Relaxed crystal structures

Li4CrN3 (C2/m), relaxed in r2SCAN:
{"group": "C2/m", "cell": {"a": 5.803, "b": 9.393, "c": 5.984, "beta": 104.69}, "sites": [["Cr", "4i", 0.8685, 0, 0.138], ["N", "4i", 0.1984, 0, 0.1845], ["N", "8j", 0.7823, 0.1546, 0.2464], ["Li", "8j", 0.1666, 0.1474, 0.4068], ["Li", "8j", 0.4135, 0.1621, 0.1537]]}

Li4CrN3 (Ibca), relaxed in r2SCAN:
{"group": "Ibca", "cell": {"a": 4.761, "b": 9.209, "c": 13.501}, "sites": [["Cr", "8e", 0, 0.25, 0.0824], ["N", "8d", 0.25, 0.3478, 0], ["N", "16f", 0.1648, 0.1254, 0.1605], ["Li", "16f", 0.9668, 0.9622, 0.0815], ["Li", "8c", 0.8846, 0, 0.25], ["Li", "8e", 0, 0.25, 0.2757]]}

Li4CrN3 (Cmce), relaxed in r2SCAN:
{"group": "Cmce", "cell": {"a": 13.849, "b": 4.838, "c": 8.939}, "sites": [["Cr", "8d", 0.0894, 0, 0], ["N", "8f", 0, 0.1938, 0.114], ["N", "16g", 0.1619, 0.1886, 0.8807], ["Li", "16g", 0.0814, 1.007, 0.7064], ["Li", "8e", 0.25, 0.0928, 0.25], ["Li", "8d", 0.2737, 0, 0]]}

Li4CrN3 (C2/m), relaxed in r2SCAN:
{"group": "C2/m", "cell": {"a": 4.762, "b": 13.641, "c": 4.759, "beta": 83.17}, "sites": [["Cr", "4g", 0, 0.0892, 0], ["N", "4i", 0.1924, 0, 0.2017], ["N", "8j", 0.2094, 0.1614, 0.7575], ["Li", "4h", 0, 0.082, 0.5], ["Li", "4h", 0, 0.4175, 0.5], ["Li", "4g", 0, 0.2821, 0], ["Li", "4h", 0, 0.2482, 0.5]]}
